Relaxed structures from a DFT study of interstitial O near the interface of amorphous Al2O3 on amorphous InGa3Zn2O8

They can include metastable forms and reference structures, such as a clean host or a free molecule. Learned potentials proposed many of the starting structures, and made any amorphous part.

A periodic cell (Al52Ga30In10O159Zn20), relaxed in r2SCAN:
271
Lattice="11 0 0 0 11 0 0 0 25.3497" pbc="T T T"
O 7.863 9.422 0.145
Ga 8.344 3.887 0.227
O 0.251 9.894 0.277
In 2.518 3.91 0.441
O 5.522 7.2 0.594
Zn 7.51 0.332 0.697
Zn 3.589 0.662 0.669
Ga 9.544 9.079 0.918
Ga 5.555 5.288 0.968
Ga 3.44 7.336 0.991
O 5.804 3.246 1.217
O 8.918 5.446 1.158
O 3.69 5.456 1.205
In 10.954 6.19 1.246
O 1.501 7.714 1.184
O 8.986 2.786 1.59
O 2.988 2.279 1.668
Zn 10.934 2.862 1.652
O 3.258 10.089 1.715
O 0.351 0.977 1.753
Zn 1.409 9.668 1.89
O 8.942 10.552 2.145
O 6.22 0.38 2.18
O 0.77 4.452 2.311
O 9.823 7.78 2.306
O 7.048 8.219 2.5
Ga 6.016 2.128 2.615
O 6.053 5.638 2.814
Zn 8.283 6.201 2.841
O 3.906 7.802 2.782
Ga 10.273 0.372 3.138
Zn 8.787 3.512 3.324
Ga 3.814 9.816 3.431
Ga 2.82 2.002 3.451
Ga 5.614 7.401 3.457
In 7.263 10.114 3.508
O 0.347 9.822 3.59
O 4.631 2.588 3.853
Zn 4.787 4.636 3.872
O 0.898 6.7 3.861
O 7.611 7.81 3.914
O 7.26 2.4 3.959
Ga 10.644 8.057 3.95
O 2.904 0.333 4.139
Ga 1.239 4.792 4.066
O 9.976 1.856 4.272
Zn 2.749 7.113 4.306
O 5.413 9.571 4.328
O 8.802 5.075 4.362
O 1.72 2.911 4.57
O 3.082 5.181 4.643
O 2.904 8.898 5.036
O 8.665 10.674 4.958
Zn 1.579 10.356 5.104
O 5.038 7.175 5.22
Ga 8.294 1.496 5.261
Ga 5.489 2.45 5.54
O 5.918 4.26 5.6
O 10.069 7.992 5.668
O 0.521 4.679 5.827
Zn 10.707 2.886 5.865
Ga 4.533 8.807 6.021
O 6.604 1.087 6.08
In 7.829 4.94 6.241
Zn 4.802 5.78 6.445
O 8.752 2.82 6.539
In 2.435 3.847 6.513
Zn 10.755 6.308 6.598
O 4.055 2.439 6.724
In 9.102 9.537 6.708
O 0.538 10.3 6.672
O 4.514 10.418 6.986
O 7.073 9.141 7.218
O 0.959 2.438 7.441
Ga 6.29 10.787 7.406
O 9.2 5.717 7.506
O 1.345 7.046 7.462
O 6.312 5.985 7.67
Ga 0.848 8.738 7.735
Zn 1.508 0.56 7.765
O 3.609 5.064 7.764
O 4.188 8.038 7.84
O 8.837 0.229 8.095
Ga 4.441 1.93 8.442
In 8.049 2.2 8.531
O 10.121 8.836 8.478
O 6.123 1.174 8.687
Zn 2.865 6.68 8.715
Ga 3.845 9.787 8.702
In 6.177 7.811 8.787
O 3.157 0.741 8.895
O 1.999 9.565 8.867
Ga 5.474 4.819 8.985
O 7.147 3.989 9.112
Ga 0.383 2.732 9.21
Zn 8.793 5.125 9.281
O 9.671 3.224 9.551
O 5.505 9.723 9.608
O 0.246 0.874 9.716
O 4.514 3.29 9.672
O 1.62 3.953 9.829
Ga 9.592 10.925 9.794
Ga 9.519 7.903 9.932
O 4.875 6.29 9.981
O 7.791 7.319 9.983
Zn 1.904 0.05 10.365
O 10.077 6.229 10.391
Zn 6.303 0.251 10.565
O 8.214 1.014 10.569
O 2.11 6.924 10.62
Ga 3.088 3.346 10.826
O 9.806 9.476 10.995
In 0.757 5.389 11.207
O 3.017 9.798 11.278
O 2.455 1.744 11.5
In 9.175 2.603 11.687
Zn 7.861 6.317 11.743
Ga 4.45 6.366 11.779
Ga 2.207 8.296 11.883
O 5.32 1.033 12.049
O 3.538 4.674 12.045
O 0.015 3.534 12.08
O 8.211 4.464 12.132
O 6.096 6.909 12.416
Zn 3.68 0.164 12.504
O 10.295 1.046 12.808
Ga 1.069 1.547 12.772
Ga 9.869 9.122 12.853
O 3.508 7.489 12.97
O 8.523 7.844 12.97
O 0.648 8.347 12.989
O 0.678 5.661 13.304
Ga 6.194 1.87 13.397
O 1.976 0.045 13.472
Ga 6.761 8.249 13.54
O 8.039 2.115 13.614
O 5.997 3.682 13.66
Zn 4.114 4.128 13.77
Al 7.838 4.1 13.822
O 6.589 10.047 13.766
Al 0.178 4.074 13.86
O 1.394 2.784 14.033
Al 0.733 7.087 14.278
O 9.727 10.03 14.447
Ga 9.46 0.945 14.579
O 9.546 4.03 14.586
O 7.514 5.619 14.781
Al 3.773 7.524 14.81
O 4.222 5.72 15
O 5.534 1.37 15.109
O 5.789 7.628 15.087
O 3.417 9.325 15.085
Al 2.046 10.486 15.12
O 2.124 6.844 15.275
O 10.365 7.298 15.334
Al 6.5 10.853 15.304
O 3.329 3.447 15.514
Al 5.896 5.804 15.615
Al 8.801 6.507 15.713
Al 1.528 2.525 15.809
O 0.861 4.316 15.839
Al 2.563 5.158 15.848
O 8.088 0.387 15.906
O 10.576 1.919 15.874
O 2.345 0.963 16.031
Al 9.989 9.01 15.96
O 0.728 9.67 16.025
O 8.3 8.226 16.082
Al 4.835 2.709 16.162
Al 9.854 3.578 16.371
O 5.863 4.14 16.469
O 5.785 9.818 16.512
Al 6.633 8.227 16.737
Al 4.119 9.377 16.734
O 8.159 2.889 16.95
O 9.048 5.201 16.921
O 4.117 7.663 17.014
O 6.738 6.387 17.172
Al 7.379 4.442 17.357
Al 8.045 1.226 17.471
O 2.658 5.321 17.597
O 2.972 10.217 17.649
O 4.401 1.964 17.659
O 1.642 2.594 17.752
Al 1.222 9.648 17.757
Al 2.777 1.046 17.907
Al 2.946 6.994 18.145
O 10.271 9.143 18.079
O 10.419 3.496 18.178
O 1.488 7.982 18.226
O 6.622 0.631 18.327
Al 1.284 4.359 18.339
O 9.455 0.841 18.469
Al 0.018 1.827 18.512
O 6.938 8.558 18.462
O 0.992 0.24 18.562
O 0.214 5.757 18.571
Al 9.557 5.084 18.94
Al 7.338 6.854 18.93
Al 10.844 7.461 18.943
O 7.605 4.802 19.078
O 9.087 6.892 19.073
Al 5.228 1.575 19.211
Al 9.545 10.271 19.328
Al 6.465 10.078 19.386
O 4.808 9.37 19.642
O 3.485 0.962 19.666
O 3.543 6.817 19.778
O 6.064 2.926 20.123
O 1.962 4.268 20.066
O 6.046 6.457 20.084
O 0.561 1.924 20.23
O 8.055 10.112 20.218
Al 1.076 0.177 20.461
Al 6.234 4.715 20.519
O 5.801 0.48 20.622
Al 4.994 7.85 20.639
O 2.186 9.767 20.577
O 9.88 4.721 20.662
O 0.277 7.519 20.665
Al 3.867 10.49 20.671
Al 3.027 5.511 20.821
O 10.533 10.341 20.754
Al 1.382 3.052 21.242
O 4.449 4.597 21.366
Al 6.662 1.834 21.482
Al 0.128 5.852 21.528
Al 1.815 8.175 21.525
O 6.347 8.614 21.589
O 1.885 6.268 21.929
O 3.672 8.242 21.878
Al 7.699 9.602 21.883
O 8.341 2.367 21.97
O 7.276 4.893 22.022
Al 8.966 4.236 22.141
O 1.086 0.429 22.261
O 2.756 2.471 22.258
O 0.483 3.995 22.396
O 3.995 10.965 22.476
Al 10.709 10.196 22.577
Al 4.205 3.409 22.658
O 9.185 9.075 22.704
O 7.19 0.133 22.844
O 5.699 2.476 22.841
O 9.85 6.05 22.752
Al 2.555 0.841 23.041
O 0.897 8.848 23.03
O 5.07 6.405 23.328
Al 6.642 5.785 23.426
Al 8.529 1.39 23.464
Al 9.311 7.49 23.536
Al 4.277 7.92 23.478
Al 5.454 10.842 23.515
O 10.025 0.493 23.871
O 9.319 3.777 23.946
O 7.64 7.132 24.033
Al 0.087 3.97 24.075
O 5.439 9.177 24.12
O 4.095 3.511 24.423
O 2.94 8.004 24.626
O 2.146 0.54 24.693
Al 5.75 2.639 24.766
O 6.678 4.604 24.815
Al 1.115 8.387 24.773
O 5.174 0.895 24.908
O 7.571 1.948 24.866
O 0.963 5.169 25.008
O 10.325 7.699 24.979
Al 6.637 8.233 25.035
O 0.566 2.591 25.072
Al 0.436 0.743 25.225

A periodic cell (Al52Ga30In10O159Zn20), relaxed in r2SCAN:
271
Lattice="11 0 0 0 11 0 0 0 25.3497" pbc="T T T"
Ga 8.329 3.918 0.236
O 7.791 9.349 0.263
O 0.288 9.886 0.338
In 2.446 3.856 0.388
Zn 3.565 0.792 0.575
Zn 7.318 0.258 0.716
O 5.571 7.116 0.69
Ga 3.364 7.196 0.829
Ga 9.547 9.116 0.946
Ga 5.517 5.2 1.017
O 3.645 5.388 1.117
O 1.497 7.65 1.127
O 5.767 3.178 1.227
O 8.854 5.506 1.151
In 10.907 6.181 1.234
O 8.939 2.864 1.624
O 3.337 10.216 1.577
O 2.952 2.309 1.688
Zn 10.877 2.878 1.7
O 0.292 1.012 1.751
Zn 1.565 9.535 1.957
O 8.886 10.551 2.171
O 6.086 0.292 2.326
O 0.709 4.479 2.338
O 9.82 7.8 2.331
O 4.012 7.831 2.525
Ga 5.983 2.107 2.663
Zn 8.258 6.405 2.801
O 5.872 5.533 2.878
Ga 10.25 0.364 3.138
O 7.195 7.961 3.25
Ga 4.059 10.198 3.225
Zn 8.674 3.668 3.311
O 3.031 8.462 3.413
Ga 2.761 2.03 3.466
Ga 5.546 7.294 3.503
O 0.363 9.826 3.563
In 7.264 9.984 3.585
O 7.252 2.443 3.937
O 4.588 2.561 3.894
O 0.869 6.687 3.948
Zn 4.642 4.593 3.978
Ga 10.67 8.072 3.967
O 2.904 0.34 4.13
Ga 1.177 4.795 4.105
O 9.963 1.848 4.265
O 8.662 5.236 4.329
O 5.309 9.659 4.431
O 1.669 2.913 4.582
O 2.991 5.188 4.79
Zn 2.503 7.144 4.934
O 8.645 10.672 4.978
Zn 1.565 10.383 5.074
Ga 8.278 1.514 5.217
O 4.796 7.248 5.203
Ga 5.441 2.458 5.6
O 5.876 4.265 5.641
O 10.056 8.012 5.658
Zn 10.713 2.824 5.874
O 0.452 4.652 5.859
O 2.49 8.85 5.894
O 6.595 1.109 6.061
Ga 4.376 8.905 6.081
In 7.81 4.954 6.263
O 8.735 2.83 6.514
Zn 4.817 5.846 6.471
In 2.393 3.89 6.598
Zn 10.721 6.322 6.642
O 0.446 10.418 6.631
O 4.005 2.443 6.765
In 9.235 9.62 6.768
O 4.544 10.473 7.072
O 7.173 9.191 7.256
Ga 6.334 10.801 7.396
O 0.961 2.431 7.473
O 9.186 5.713 7.529
O 1.39 6.923 7.452
Ga 1.081 8.727 7.47
O 6.336 6.038 7.644
Zn 1.526 0.537 7.784
O 3.669 5.073 7.809
O 4.252 8.061 7.919
O 8.901 0.264 8.166
O 10.311 8.743 8.379
Ga 4.459 1.927 8.471
In 8.067 2.223 8.522
O 6.156 1.186 8.684
Zn 2.907 6.699 8.751
In 6.243 7.854 8.793
O 2.018 9.61 8.778
Ga 3.879 9.81 8.791
O 3.167 0.772 8.964
Ga 5.469 4.839 8.965
O 7.149 4.016 9.059
Ga 0.391 2.741 9.236
Zn 8.795 5.141 9.307
O 9.673 3.241 9.561
O 4.552 3.292 9.697
O 5.541 9.733 9.679
O 0.25 0.917 9.812
O 1.646 3.956 9.831
Ga 9.63 7.901 9.825
Ga 9.602 10.978 9.876
O 4.926 6.3 9.994
O 7.875 7.357 9.954
Zn 1.881 0.037 10.364
O 10.096 6.231 10.422
Zn 6.332 0.267 10.584
O 8.21 1.043 10.619
O 2.132 6.932 10.623
Ga 3.116 3.344 10.831
O 9.854 9.468 10.961
In 0.788 5.394 11.205
O 3.023 9.796 11.242
O 2.48 1.757 11.53
In 9.179 2.632 11.695
Zn 7.931 6.362 11.716
Ga 4.495 6.365 11.783
Ga 2.23 8.296 11.885
O 3.547 4.688 12.046
O 5.326 1.048 12.057
O 0.031 3.539 12.076
O 8.216 4.487 12.13
O 6.141 6.908 12.413
Zn 3.675 0.186 12.471
O 10.294 1.059 12.81
Ga 1.071 1.554 12.764
Ga 9.891 9.122 12.824
O 3.541 7.497 12.965
O 8.549 7.851 12.983
O 0.67 8.348 12.989
O 0.699 5.659 13.307
Ga 6.199 1.882 13.401
O 1.973 0.037 13.455
Ga 6.78 8.25 13.537
O 8.042 2.132 13.627
O 5.998 3.694 13.665
Zn 4.112 4.128 13.766
Al 7.838 4.115 13.816
O 6.595 10.044 13.766
Al 0.18 4.076 13.851
O 1.381 2.78 14.043
Al 0.741 7.088 14.276
O 9.733 10.03 14.426
Ga 9.46 0.946 14.572
O 9.553 4.044 14.584
O 7.516 5.62 14.79
Al 3.781 7.523 14.803
O 4.223 5.718 15
O 5.539 1.373 15.113
O 5.791 7.627 15.084
O 3.413 9.322 15.083
Al 2.042 10.483 15.103
O 2.131 6.845 15.275
O 10.371 7.295 15.332
Al 6.498 10.852 15.299
O 3.327 3.444 15.51
Al 5.895 5.801 15.611
Al 8.809 6.505 15.709
Al 1.524 2.519 15.81
Al 2.564 5.155 15.844
O 8.091 0.378 15.903
O 10.571 1.916 15.885
O 0.861 4.312 15.86
Al 9.985 9.01 15.935
O 2.342 0.955 16.025
O 0.724 9.667 16.017
O 8.3 8.223 16.077
Al 4.832 2.709 16.159
Al 9.857 3.581 16.366
O 5.858 4.139 16.471
O 5.782 9.819 16.51
Al 6.628 8.224 16.725
Al 4.114 9.377 16.728
O 8.159 2.889 16.944
O 9.049 5.202 16.925
O 4.12 7.664 17.017
O 6.734 6.383 17.172
Al 7.377 4.44 17.351
Al 8.043 1.226 17.46
O 2.656 5.315 17.594
O 4.395 1.963 17.657
Al 1.216 9.641 17.747
O 2.969 10.212 17.651
O 1.638 2.583 17.751
Al 2.772 1.04 17.901
Al 2.943 6.988 18.134
O 10.267 9.135 18.079
O 10.415 3.492 18.178
O 1.484 7.977 18.224
O 6.619 0.636 18.323
Al 1.275 4.354 18.322
O 9.441 0.83 18.47
Al 0.007 1.817 18.496
O 6.929 8.554 18.454
O 0.983 0.231 18.556
O 0.209 5.753 18.579
Al 9.55 5.079 18.937
Al 7.333 6.849 18.919
Al 10.835 7.459 18.935
O 7.596 4.794 19.075
O 9.079 6.887 19.073
Al 5.221 1.575 19.209
Al 9.525 10.255 19.322
Al 6.457 10.082 19.36
O 4.807 9.37 19.637
O 3.485 0.956 19.663
O 3.546 6.798 19.764
O 6.057 2.922 20.129
O 1.952 4.258 20.057
O 6.048 6.454 20.084
O 0.541 1.914 20.217
O 8.033 10.083 20.216
Al 1.05 0.167 20.449
Al 6.23 4.711 20.515
O 5.798 0.475 20.622
Al 4.982 7.841 20.612
O 2.176 9.767 20.579
O 9.858 4.717 20.665
O 0.26 7.521 20.661
O 10.51 10.327 20.749
Al 3.859 10.486 20.664
Al 3.015 5.499 20.812
Al 1.359 3.045 21.227
O 4.441 4.597 21.38
Al 6.657 1.826 21.481
Al 0.107 5.854 21.519
Al 1.794 8.171 21.519
O 6.303 8.591 21.627
O 3.657 8.222 21.848
O 1.867 6.258 21.914
Al 7.672 9.572 21.878
O 8.334 2.337 21.998
O 7.258 4.875 22.029
Al 8.95 4.216 22.143
O 1.056 0.424 22.244
O 2.744 2.456 22.223
O 0.456 3.971 22.392
O 3.984 10.946 22.487
Al 4.195 3.38 22.649
Al 10.685 10.19 22.572
O 9.157 9.06 22.708
O 5.697 2.458 22.842
O 9.851 6.051 22.759
O 7.177 0.09 22.858
Al 2.528 0.835 23.008
O 0.872 8.85 23.024
Al 6.616 5.748 23.443
O 5.045 6.384 23.399
Al 4.277 7.917 23.435
Al 8.505 1.336 23.491
Al 9.286 7.479 23.543
Al 5.448 10.793 23.518
O 10.015 0.457 23.892
O 9.286 3.797 23.956
O 7.621 7.095 24.037
Al 0.05 3.972 24.069
O 5.424 9.134 24.152
O 4.064 3.423 24.418
O 2.912 7.996 24.555
O 2.112 0.586 24.66
Al 5.771 2.618 24.76
O 6.639 4.543 24.821
Al 1.077 8.4 24.767
O 5.24 0.848 24.928
O 7.572 1.9 24.9
O 0.923 5.177 24.994
O 10.288 7.729 24.989
O 0.535 2.607 25.087
Al 6.608 8.16 25.066
Al 0.419 0.738 25.258

A periodic cell (Al52Ga30In10O159Zn20), relaxed in r2SCAN:
271
Lattice="11 0 0 0 11 0 0 0 25.3497" pbc="T T T"
Ga 8.336 3.9 0.212
O 7.825 9.385 0.236
O 0.279 9.912 0.282
In 2.484 3.91 0.406
Zn 3.59 0.777 0.638
Zn 7.485 0.333 0.702
O 5.556 7.174 0.701
Ga 3.411 7.282 0.874
Ga 9.566 9.106 0.907
Ga 5.55 5.25 1.034
O 3.676 5.454 1.119
O 8.905 5.485 1.101
O 1.472 7.685 1.101
O 5.772 3.204 1.209
In 10.932 6.189 1.181
O 8.951 2.854 1.624
O 0.322 1.025 1.748
O 2.959 2.347 1.686
Zn 10.902 2.9 1.699
O 3.189 10.39 1.845
Zn 1.477 9.591 1.881
O 8.973 10.541 2.141
O 6.26 0.371 2.225
O 0.74 4.515 2.316
O 9.861 7.793 2.295
O 3.686 8.209 2.526
Ga 6.015 2.127 2.636
Zn 8.293 6.378 2.736
O 6.059 5.455 2.873
Ga 10.295 0.37 3.138
O 7.247 7.963 3.091
Zn 8.653 3.683 3.293
O 3.888 7.054 3.402
Ga 2.798 2 3.456
Ga 3.836 9.952 3.506
In 7.288 9.986 3.458
O 0.398 9.825 3.585
Ga 5.729 7.204 3.678
O 4.618 2.587 3.868
Zn 4.677 4.63 3.933
Ga 10.681 8.073 3.933
O 7.247 2.467 3.975
O 0.928 6.729 3.977
Ga 1.237 4.819 4.076
O 2.939 0.411 4.315
O 9.976 1.824 4.282
O 8.727 5.252 4.312
O 5.422 9.61 4.362
O 1.683 2.943 4.527
O 3.059 5.154 4.881
O 8.618 10.656 4.953
Zn 2.482 7.089 5.104
Zn 1.598 10.349 5.122
Ga 8.286 1.5 5.215
O 2.995 8.934 5.151
O 5.502 7.214 5.521
Ga 5.485 2.466 5.558
O 9.956 7.996 5.588
O 5.901 4.276 5.652
Zn 10.706 2.865 5.836
O 0.466 4.669 5.826
Ga 4.68 8.831 6.041
O 6.623 1.125 6.107
In 7.815 4.989 6.213
O 8.742 2.84 6.518
In 2.41 3.837 6.548
Zn 10.699 6.34 6.504
Zn 4.823 5.772 6.565
O 4.054 2.444 6.748
In 9.145 9.57 6.716
O 0.512 10.3 6.663
O 4.578 10.419 7.04
O 1.488 7.116 7.094
O 7.126 9.171 7.282
O 0.967 2.404 7.433
Ga 6.342 10.816 7.426
O 9.203 5.723 7.496
Ga 0.906 8.726 7.672
Zn 1.545 0.535 7.754
O 3.533 5.09 7.795
O 6.354 5.9 7.806
O 4.227 8.031 7.9
O 8.903 0.226 8.143
Ga 4.465 1.929 8.45
O 10.19 8.669 8.384
In 8.085 2.212 8.507
O 6.159 1.193 8.711
Zn 2.903 6.691 8.722
Ga 3.886 9.784 8.732
In 6.207 7.812 8.813
O 2.023 9.561 8.823
O 3.178 0.741 8.911
Ga 5.593 4.793 9.145
Ga 0.423 2.712 9.205
O 7.23 3.943 9.319
Zn 8.843 5.103 9.269
O 9.717 3.207 9.539
O 4.543 3.29 9.687
O 5.525 9.72 9.667
O 0.277 0.877 9.754
O 1.64 3.947 9.83
Ga 9.555 7.898 9.9
Ga 9.607 10.982 9.865
O 4.904 6.276 10.045
O 7.816 7.379 10.021
Zn 1.923 0.049 10.365
O 10.078 6.216 10.395
O 2.042 6.956 10.542
Zn 6.32 0.255 10.585
O 8.22 1.032 10.606
Ga 3.109 3.352 10.83
O 9.864 9.475 10.96
In 0.764 5.379 11.2
O 3.027 9.792 11.262
O 2.476 1.754 11.508
In 9.17 2.64 11.678
Zn 7.912 6.341 11.744
Ga 4.508 6.355 11.834
Ga 2.212 8.285 11.847
O 5.323 1.041 12.061
O 0.026 3.536 12.083
O 3.538 4.683 12.055
O 8.238 4.492 12.157
Zn 3.681 0.168 12.497
O 6.142 6.901 12.458
O 10.293 1.055 12.794
Ga 1.068 1.561 12.757
Ga 9.899 9.139 12.833
O 3.508 7.486 12.95
O 8.555 7.867 12.972
O 0.666 8.351 12.974
O 0.687 5.667 13.295
Ga 6.201 1.882 13.399
O 1.971 0.05 13.457
O 8.045 2.132 13.623
Ga 6.796 8.264 13.554
O 6.001 3.696 13.653
Zn 4.111 4.115 13.774
Al 7.844 4.112 13.832
O 6.603 10.058 13.769
Al 0.186 4.083 13.863
O 1.396 2.787 14.031
Al 0.738 7.095 14.267
O 9.738 10.041 14.433
Ga 9.463 0.956 14.568
O 9.554 4.047 14.592
O 7.519 5.627 14.792
Al 3.775 7.533 14.801
O 4.225 5.728 14.987
O 5.542 1.383 15.113
O 5.792 7.64 15.088
O 3.42 9.334 15.071
Al 2.045 10.494 15.105
O 2.128 6.853 15.265
O 10.372 7.306 15.329
Al 6.505 10.864 15.305
O 3.332 3.453 15.511
Al 5.896 5.815 15.611
Al 8.811 6.513 15.712
Al 1.529 2.529 15.804
O 0.867 4.325 15.83
Al 2.566 5.166 15.838
O 8.097 0.391 15.904
O 10.577 1.927 15.872
Al 9.991 9.02 15.946
O 2.347 0.967 16.022
O 0.73 9.676 16.015
O 8.301 8.233 16.071
Al 4.837 2.718 16.162
Al 9.853 3.585 16.369
O 5.86 4.151 16.467
O 5.785 9.828 16.509
Al 6.633 8.235 16.729
Al 4.118 9.386 16.722
O 8.157 2.9 16.943
O 9.05 5.21 16.925
O 4.112 7.672 17.002
O 6.735 6.396 17.172
Al 7.376 4.454 17.354
Al 8.046 1.238 17.464
O 2.657 5.328 17.586
O 2.971 10.223 17.641
O 4.396 1.973 17.656
O 1.641 2.6 17.743
Al 1.221 9.655 17.747
Al 2.774 1.05 17.899
Al 2.942 7.001 18.131
O 10.268 9.152 18.07
O 10.419 3.503 18.172
O 1.484 7.988 18.216
O 6.62 0.648 18.319
Al 1.284 4.366 18.329
O 9.45 0.848 18.466
Al 0.015 1.832 18.5
O 6.937 8.567 18.455
O 0.99 0.247 18.55
O 0.213 5.763 18.568
Al 9.555 5.092 18.933
Al 7.336 6.861 18.922
Al 10.839 7.469 18.931
O 7.599 4.809 19.075
O 9.084 6.9 19.063
Al 5.221 1.587 19.208
Al 9.535 10.275 19.321
Al 6.46 10.094 19.365
O 4.808 9.383 19.626
O 3.481 0.968 19.66
O 3.545 6.818 19.76
O 6.052 2.938 20.123
O 1.966 4.274 20.053
O 6.046 6.47 20.081
O 0.556 1.931 20.216
O 8.043 10.112 20.211
Al 1.069 0.185 20.451
Al 6.225 4.727 20.519
O 5.797 0.488 20.614
Al 4.987 7.86 20.613
O 2.182 9.777 20.565
O 9.866 4.731 20.657
O 0.263 7.531 20.654
O 10.524 10.352 20.744
Al 3.865 10.497 20.664
Al 3.021 5.521 20.812
Al 1.379 3.059 21.226
O 4.445 4.618 21.374
Al 6.654 1.841 21.478
Al 0.114 5.864 21.521
Al 1.802 8.186 21.508
O 6.316 8.622 21.604
O 3.665 8.245 21.847
O 1.873 6.281 21.911
Al 7.677 9.608 21.876
O 8.333 2.37 21.963
O 7.256 4.905 22.029
Al 8.947 4.247 22.132
O 1.079 0.438 22.248
O 2.757 2.471 22.227
O 0.48 4.001 22.379
O 3.994 10.96 22.478
Al 4.199 3.408 22.648
Al 10.695 10.212 22.568
O 9.835 6.064 22.744
O 9.162 9.086 22.696
O 7.18 0.134 22.844
O 5.699 2.485 22.836
Al 2.55 0.85 23.024
O 0.882 8.864 23.004
Al 6.616 5.78 23.447
O 5.048 6.417 23.383
Al 4.285 7.951 23.44
Al 8.525 1.393 23.461
Al 9.277 7.5 23.524
Al 5.454 10.833 23.524
O 10.02 0.495 23.868
O 9.307 3.784 23.929
O 7.617 7.131 24.04
Al 0.072 3.972 24.055
O 5.441 9.17 24.146
O 4.071 3.478 24.409
O 2.936 8.06 24.576
O 2.143 0.588 24.68
Al 1.093 8.411 24.74
Al 5.752 2.646 24.762
O 6.656 4.583 24.821
O 5.197 0.893 24.91
O 7.582 1.947 24.87
O 0.954 5.185 24.96
O 10.297 7.741 24.953
O 0.543 2.618 25.083
Al 6.614 8.204 25.082
Al 0.441 0.768 25.245
